Computed properties of ScInCl4Br2 (C2)

This crystal was built from ScCl2Br (C2/m; itself a constructed crystal) by replacing 50% of the Sc by In in an ordered pattern.

Method
Structure relaxed by HSE06+D3 in the program VASP. Relaxed separately: r2SCAN+D3(BJ) (our DFT code) and the machine-learned potential PET-OMAD-S+D3(BJ).

Computing times, on virtual CPUs of a shared AMD EPYC server
Method | k-points | One run
HSE06+D3 (VASP) | 2×2×2 | not given
r2SCAN+D3(BJ) (our DFT code) | 5×5×5 | 68 s on 1 CPU
r2SCAN (our DFT code) | 5×5×5 | 38 s on 1 CPU
MS0 (VASP) | 5×5×5 | not given
DD-RSH-CAM (VASP) | 3×3×3 | not given
PET-OMAD-S+D3(BJ) | n/a | under 1 s on 1 CPU
One run is the wall time to compute the 8-atom cell from scratch, at fixed geometry with those k-points, plus any analysis of its bands, orbitals and charges, which differs between methods. One run of DD-RSH-CAM (VASP) leaves out the run for its permittivity. Semilocal runs correct the energies, forces and stresses of HSE06+D3 (VASP) for a coarse k-mesh, and a single run's time leaves them out.

The formation energy's elemental references include the Br2 molecule. HSE06+D3 (VASP): In tests on layered crystals, this functional mostly had a layer's own lattice within 1%, but put the layers 2 to 3% too far apart. The HSE06+D3 k-mesh is coarse, which can put its gap about 0.1 eV off.

Structure
The crystal is monoclinic (C2). Its primitive cell in JSON:
{"lattice_angstrom": [[3.2285, -5.7692, 0.0313], [3.2285, 5.7692, 0.0313], [-2.032, 0.0, 6.2126]], "species": ["Cl", "Cl", "Cl", "Cl", "In", "Sc", "Br", "Br"], "fractional": [[0.0698, 0.4379, 0.7699], [0.9312, 0.5693, 0.2251], [0.5621, 0.9302, 0.2301], [0.4307, 0.0688, 0.7749], [0.8345, 0.1655, 0.0], [0.1698, 0.8302, 0.0], [0.2238, 0.2218, 0.251], [0.7782, 0.7762, 0.749]]}

Stability
At 0 K, HSE06+D3 finds no imaginary vibration at the zone centre. Its HSE06+D3 energy of mixing from ScCl2Br and InCl2Br in the C2/m structure is +9 meV/atom.

Properties
Method | Band gap (eV) | Formation energy (eV/atom) | Volume per atom (Å³) | Bulk modulus (GPa)
HSE06+D3 | 4.31 | n/a | 29.02 | n/a
r2SCAN+D3(BJ) | 3.49 | −1.878 | 27.84 | n/a
PET-OMAD-S+D3(BJ) | n/a | −1.670 | 25.95 | 18

In HSE06+D3 the valence edge is mainly Br p and Cl p; the conduction edge is mainly In s and Sc d. The hybrid DD-RSH-CAM in the program VASP disagrees on the band gap, giving 5.91 eV.